Relaxed structures: Fm-3m Mg2Si(111) on P21/c La2SiO5(100)

6 cells of Mg2Si(111) on 2 of La2SiO5(100), with [1-21] along [010]; the film is strained by +4.6% and −3.1% in the plane and −0.1% along its normal. The learned potential PET-MAD placed the film on the substrate, for up to three pairs of terminations. DFT then relaxed up to 6 Å on each side of the interface, with the rest of the substrate held and the rest of the film rigid, and the same atoms of each slab alone.

The interface (48 La, 84 Mg, 120 O and 66 Si atoms), relaxed in r2SCAN+rVV10:
318
Lattice="0 7.5015 0 -14.0234 0 0 0 0 64" pbc="T T F"
O -7.329 1.685 7.135
O -0.318 1.685 7.135
O -10.835 2.057 7.125
O -3.823 2.057 7.125
O -8.642 4.184 7.084
O -1.63 4.184 7.084
La -10.946 4.416 7.103
La -3.935 4.416 7.103
La -7.441 6.833 7.102
La -0.429 6.833 7.102
O -12.148 7.061 7.082
O -5.136 7.061 7.082
Si -11.028 0.573 7.715
Si -4.016 0.573 7.715
Si -7.521 3.172 7.719
Si -0.51 3.172 7.719
O -13.211 4.177 7.751
O -6.2 4.177 7.751
O -9.707 7.069 7.751
O -2.695 7.069 7.751
O -11.273 0.82 9.357
O -4.261 0.82 9.357
O -7.767 2.931 9.362
O -0.756 2.931 9.362
O -10.892 4.634 9.354
O -3.881 4.634 9.354
O -7.386 6.611 9.354
O -0.374 6.611 9.354
La -13.231 4.695 10.238
La -6.219 4.695 10.238
La -9.725 6.557 10.236
La -2.714 6.557 10.236
La -13.505 1.007 10.481
La -6.493 1.007 10.481
La -9.999 2.742 10.484
La -2.987 2.742 10.484
O -8.762 0.927 11.366
O -1.751 0.927 11.366
O -12.268 2.817 11.367
O -5.256 2.817 11.367
O -8.498 4.762 11.435
O -1.486 4.762 11.435
O -12.003 6.491 11.435
O -4.991 6.491 11.435
O -13.409 0.531 12.947
O -6.398 0.531 12.947
O -9.903 3.22 12.947
O -2.892 3.22 12.947
Si -8.691 4.335 12.998
Si -1.679 4.335 12.998
Si -12.196 6.917 12.998
Si -5.185 6.917 12.998
O -10.931 0.281 13.576
O -3.919 0.281 13.576
O -7.425 3.47 13.576
O -0.413 3.47 13.576
La -8.595 1.155 13.794
La -1.583 1.155 13.794
La -12.101 2.596 13.794
La -5.089 2.596 13.794
O -12.435 5.646 13.953
O -8.929 5.607 13.953
O -5.423 5.646 13.953
O -1.917 5.607 13.953
O -13.738 1.856 15.584
O -10.232 1.895 15.584
O -6.726 1.856 15.584
O -3.22 1.895 15.584
La -7.06 4.905 15.744
La -0.048 4.905 15.744
La -10.566 6.347 15.744
La -3.554 6.347 15.744
O -11.736 4.032 15.961
O -4.724 4.032 15.961
O -8.23 7.221 15.961
O -1.218 7.221 15.961
Si -13.976 0.585 16.539
Si -6.964 0.585 16.539
Si -10.47 3.166 16.539
Si -3.459 3.166 16.539
O -9.257 4.281 16.59
O -2.246 4.281 16.59
O -12.763 6.971 16.59
O -5.751 6.971 16.59
O -7.161 0.994 18.116
O -0.149 0.994 18.116
O -10.667 2.757 18.116
O -3.655 2.757 18.116
O -13.908 4.699 18.172
O -6.896 4.699 18.172
O -10.402 6.553 18.172
O -3.39 6.553 18.172
La -9.161 4.686 19.064
La -2.149 4.686 19.064
La -12.667 6.566 19.064
La -5.655 6.566 19.064
La -9.456 0.935 19.267
La -2.444 0.935 19.267
La -12.962 2.816 19.267
La -5.95 2.816 19.267
O -11.721 0.948 20.16
O -4.709 0.948 20.16
O -8.215 2.802 20.16
O -1.203 2.802 20.16
O -11.456 4.744 20.215
O -4.444 4.744 20.215
O -7.95 6.508 20.215
O -0.938 6.508 20.215
O -9.36 0.531 21.741
O -2.348 0.531 21.741
O -12.865 3.22 21.741
O -5.854 3.22 21.741
Si -11.652 4.335 21.792
Si -4.641 4.335 21.792
Si -8.147 6.917 21.792
Si -1.135 6.917 21.792
O -13.893 0.281 22.37
O -6.881 0.281 22.37
O -10.387 3.47 22.37
O -3.375 3.47 22.37
La -11.557 1.155 22.588
La -4.545 1.155 22.588
La -8.051 2.596 22.588
La -1.04 2.596 22.588
O -11.891 5.607 22.747
O -8.385 5.646 22.747
O -4.879 5.607 22.747
O -1.373 5.646 22.747
O -13.194 1.895 24.378
O -9.688 1.856 24.378
O -6.182 1.895 24.378
O -2.676 1.856 24.378
La -10.022 4.905 24.538
La -3.01 4.905 24.538
La -13.528 6.347 24.538
La -6.516 6.347 24.538
O -7.686 4.032 24.755
O -0.674 4.032 24.755
O -11.192 7.221 24.755
O -4.18 7.221 24.755
Si -9.926 0.585 25.333
Si -2.915 0.585 25.333
Si -13.432 3.166 25.333
Si -6.421 3.166 25.333
O -12.219 4.281 25.384
O -5.208 4.281 25.384
O -8.713 6.971 25.384
O -1.702 6.971 25.384
O -10.131 0.983 26.904
O -3.11 0.996 26.91
O -6.61 2.725 26.901
O -13.62 2.78 26.917
O -9.884 4.695 26.962
O -2.832 4.707 26.977
O -13.363 6.584 26.983
O -6.331 6.573 26.964
La -5.108 4.693 27.845
La -8.618 6.52 27.829
La -12.128 4.76 27.85
La -1.626 6.588 27.874
La -8.905 2.784 28.011
La -5.4 0.924 28.145
La -12.413 0.965 28.121
La -1.891 2.818 28.095
O -4.137 2.807 28.947
O -11.178 2.879 28.892
O -7.428 4.662 28.92
O -7.697 0.843 28.982
O -0.63 0.964 28.979
O -0.397 4.747 29.041
O -3.959 6.553 28.987
O -10.786 6.684 29.156
O -8.828 3.131 30.48
Si -7.536 4.171 30.491
O -12.374 0.624 30.596
O -1.819 3.258 30.604
Si -0.583 4.337 30.617
Si -3.969 6.89 30.616
Si -11.165 6.999 30.742
O -5.311 0.349 30.768
O -6.335 3.125 30.816
O -2.774 0.458 30.925
La -11.065 3.006 31.235
O -13.367 3.452 31.197
La -7.591 0.807 31.311
La -4.1 2.794 31.337
La -0.569 1.057 31.413
O -7.72 5.456 31.432
O -3.828 5.464 31.381
O -11.589 5.572 31.38
O -10.03 0.41 31.544
O -0.743 5.679 31.539
Mg -13.054 5.289 32.753
Mg -2.404 5.541 32.768
Mg -7.847 4.96 33.347
Mg -10.192 0.808 33.6
Si -10.097 3.492 34.187
Si -5.663 3.512 34.246
Si -0.898 3.585 34.208
Mg -5.48 1.001 34.304
Si -12.647 7.406 34.33
Si -7.826 7.313 34.442
Si -3.093 7.437 34.44
Mg -0.87 1.164 35.047
Mg -12.432 2.626 35.051
Mg -3.27 2.788 35.181
Mg -7.934 2.372 35.269
Mg -10.319 5.926 35.258
Mg -5.319 5.862 35.263
Mg -0.817 5.903 35.355
Mg -10.182 3.496 37.049
Mg -12.521 7.332 37.045
Mg -5.61 3.485 37.068
Mg -0.868 3.554 37.105
Mg -7.851 7.275 37.085
Mg -3.197 7.333 37.1
Si -12.558 2.334 37.932
Si -7.891 2.294 38.033
Si -3.201 2.335 37.983
Si -10.219 6.036 37.981
Si -5.522 6.032 37.999
Si -0.847 6.066 38.025
Mg -10.211 1.074 38.916
Mg -5.537 1.074 38.916
Mg -0.863 1.074 38.916
Mg -12.549 4.825 38.916
Mg -7.874 4.825 38.916
Mg -3.2 4.825 38.916
Mg -12.549 2.289 40.733
Mg -7.874 2.289 40.733
Mg -3.2 2.289 40.733
Mg -10.212 6.039 40.733
Mg -5.537 6.039 40.733
Mg -0.863 6.039 40.733
Si -10.211 1.056 41.649
Si -5.537 1.056 41.649
Si -0.863 1.056 41.649
Si -12.549 4.807 41.649
Si -7.874 4.807 41.649
Si -3.2 4.807 41.649
Mg -10.211 3.575 42.564
Mg -5.537 3.575 42.564
Mg -0.863 3.575 42.564
Mg -12.549 7.325 42.564
Mg -7.874 7.325 42.564
Mg -3.2 7.325 42.564
Mg -10.212 1.038 44.381
Mg -5.537 1.038 44.381
Mg -0.863 1.038 44.381
Mg -12.549 4.789 44.381
Mg -7.874 4.789 44.381
Mg -3.2 4.789 44.381
Si -10.211 3.557 45.297
Si -5.537 3.557 45.297
Si -0.863 3.557 45.297
Si -12.549 7.308 45.297
Si -7.874 7.308 45.297
Si -3.2 7.308 45.297
Mg -12.549 2.325 46.212
Mg -7.874 2.325 46.212
Mg -3.2 2.325 46.212
Mg -10.211 6.075 46.212
Mg -5.537 6.075 46.212
Mg -0.863 6.075 46.212
Mg -10.212 3.539 48.029
Mg -5.537 3.539 48.029
Mg -0.863 3.539 48.029
Mg -12.549 7.29 48.029
Mg -7.874 7.29 48.029
Mg -3.2 7.29 48.029
Si -12.549 2.307 48.945
Si -7.874 2.307 48.945
Si -3.2 2.307 48.945
Si -10.211 6.058 48.945
Si -5.537 6.058 48.945
Si -0.863 6.058 48.945
Mg -10.211 1.074 49.86
Mg -5.537 1.074 49.86
Mg -0.863 1.074 49.86
Mg -12.549 4.825 49.86
Mg -7.874 4.825 49.86
Mg -3.2 4.825 49.86
Mg -12.549 2.289 51.677
Mg -7.874 2.289 51.677
Mg -3.2 2.289 51.677
Mg -10.212 6.039 51.677
Mg -5.537 6.039 51.677
Mg -0.863 6.039 51.677
Si -10.211 1.058 52.568
Si -5.537 1.058 52.568
Si -0.862 1.058 52.568
Si -12.548 4.809 52.568
Si -7.874 4.809 52.568
Si -3.199 4.809 52.568
Mg -10.21 3.574 53.511
Mg -5.535 3.574 53.511
Mg -0.861 3.574 53.511
Mg -12.547 7.324 53.511
Mg -7.872 7.324 53.511
Mg -3.198 7.324 53.511
Mg -10.21 1.031 55.277
Mg -5.535 1.031 55.277
Mg -0.861 1.031 55.277
Mg -12.547 4.782 55.277
Mg -7.872 4.782 55.277
Mg -3.198 4.782 55.277
Si -10.212 3.526 56.278
Si -5.537 3.526 56.278
Si -0.863 3.526 56.278
Si -12.549 7.276 56.278
Si -7.875 7.276 56.278
Si -3.2 7.276 56.278
Mg -12.547 2.286 56.959
Mg -7.872 2.286 56.959
Mg -3.198 2.286 56.959
Mg -10.209 6.037 56.959
Mg -5.535 6.037 56.959
Mg -0.861 6.037 56.959

The strained slab of Fm-3m Mg2Si(111) alone (84 Mg and 42 Si atoms), relaxed in r2SCAN+rVV10:
126
Lattice="0 7.5015 0 -14.0234 0 0 0 0 38.4" pbc="T T F"
Mg -10.212 1.067 7.542
Mg -5.54 1.067 7.543
Mg -0.864 1.067 7.545
Mg -12.549 4.818 7.541
Mg -7.877 4.819 7.543
Mg -3.201 4.819 7.544
Si -10.213 3.585 8.211
Si -5.539 3.584 8.214
Si -0.863 3.585 8.212
Si -12.549 7.335 8.214
Si -7.876 7.336 8.213
Si -3.201 7.335 8.213
Mg -12.545 2.327 9.217
Mg -7.87 2.327 9.216
Mg -3.199 2.326 9.216
Mg -10.211 6.077 9.216
Mg -5.536 6.077 9.217
Mg -0.859 6.076 9.217
Mg -10.208 3.534 10.982
Mg -5.536 3.534 10.983
Mg -0.862 3.533 10.982
Mg -12.548 7.285 10.983
Mg -7.874 7.284 10.981
Mg -3.199 7.284 10.982
Si -12.548 2.3 11.922
Si -7.874 2.299 11.922
Si -3.199 2.3 11.922
Si -10.212 6.051 11.923
Si -5.537 6.05 11.922
Si -0.862 6.05 11.922
Mg -10.21 1.068 12.816
Mg -5.536 1.068 12.816
Mg -0.861 1.068 12.816
Mg -12.547 4.818 12.816
Mg -7.873 4.818 12.816
Mg -3.198 4.818 12.816
Mg -12.548 2.282 14.633
Mg -7.873 2.282 14.633
Mg -3.199 2.282 14.633
Mg -10.21 6.033 14.633
Mg -5.536 6.033 14.633
Mg -0.861 6.033 14.633
Si -10.21 1.05 15.549
Si -5.536 1.05 15.549
Si -0.861 1.05 15.549
Si -12.547 4.801 15.549
Si -7.873 4.801 15.549
Si -3.199 4.801 15.549
Mg -10.21 3.568 16.464
Mg -5.536 3.568 16.464
Mg -0.861 3.568 16.464
Mg -12.547 7.319 16.464
Mg -7.873 7.319 16.464
Mg -3.198 7.319 16.464
Mg -10.21 1.032 18.281
Mg -5.536 1.032 18.281
Mg -0.861 1.032 18.281
Mg -12.548 4.782 18.281
Mg -7.873 4.782 18.281
Mg -3.199 4.782 18.281
Si -10.21 3.55 19.197
Si -5.536 3.55 19.197
Si -0.861 3.55 19.197
Si -12.547 7.301 19.197
Si -7.873 7.301 19.197
Si -3.199 7.301 19.197
Mg -12.547 2.318 20.112
Mg -7.873 2.318 20.112
Mg -3.198 2.318 20.112
Mg -10.21 6.069 20.112
Mg -5.536 6.069 20.112
Mg -0.861 6.069 20.112
Mg -10.21 3.532 21.929
Mg -5.536 3.532 21.929
Mg -0.861 3.532 21.929
Mg -12.548 7.283 21.929
Mg -7.873 7.283 21.929
Mg -3.199 7.283 21.929
Si -12.547 2.3 22.845
Si -7.873 2.3 22.845
Si -3.199 2.3 22.845
Si -10.21 6.051 22.845
Si -5.536 6.051 22.845
Si -0.861 6.051 22.845
Mg -10.21 1.068 23.76
Mg -5.536 1.068 23.76
Mg -0.861 1.068 23.76
Mg -12.547 4.818 23.76
Mg -7.873 4.818 23.76
Mg -3.198 4.818 23.76
Mg -12.548 2.282 25.577
Mg -7.873 2.282 25.577
Mg -3.199 2.282 25.577
Mg -10.21 6.033 25.577
Mg -5.536 6.033 25.577
Mg -0.861 6.033 25.577
Si -10.21 1.051 26.468
Si -5.535 1.051 26.468
Si -0.861 1.051 26.468
Si -12.547 4.802 26.468
Si -7.872 4.802 26.468
Si -3.198 4.802 26.468
Mg -10.208 3.567 27.411
Mg -5.534 3.567 27.411
Mg -0.859 3.567 27.411
Mg -12.545 7.318 27.411
Mg -7.871 7.318 27.411
Mg -3.197 7.318 27.411
Mg -10.208 1.024 29.177
Mg -5.534 1.024 29.177
Mg -0.859 1.024 29.177
Mg -12.546 4.775 29.177
Mg -7.871 4.775 29.177
Mg -3.197 4.775 29.177
Si -10.211 3.519 30.178
Si -5.536 3.519 30.178
Si -0.862 3.519 30.178
Si -12.548 7.27 30.178
Si -7.873 7.27 30.178
Si -3.199 7.27 30.178
Mg -12.545 2.28 30.859
Mg -7.871 2.28 30.859
Mg -3.196 2.28 30.859
Mg -10.208 6.03 30.859
Mg -5.534 6.03 30.859
Mg -0.859 6.03 30.859
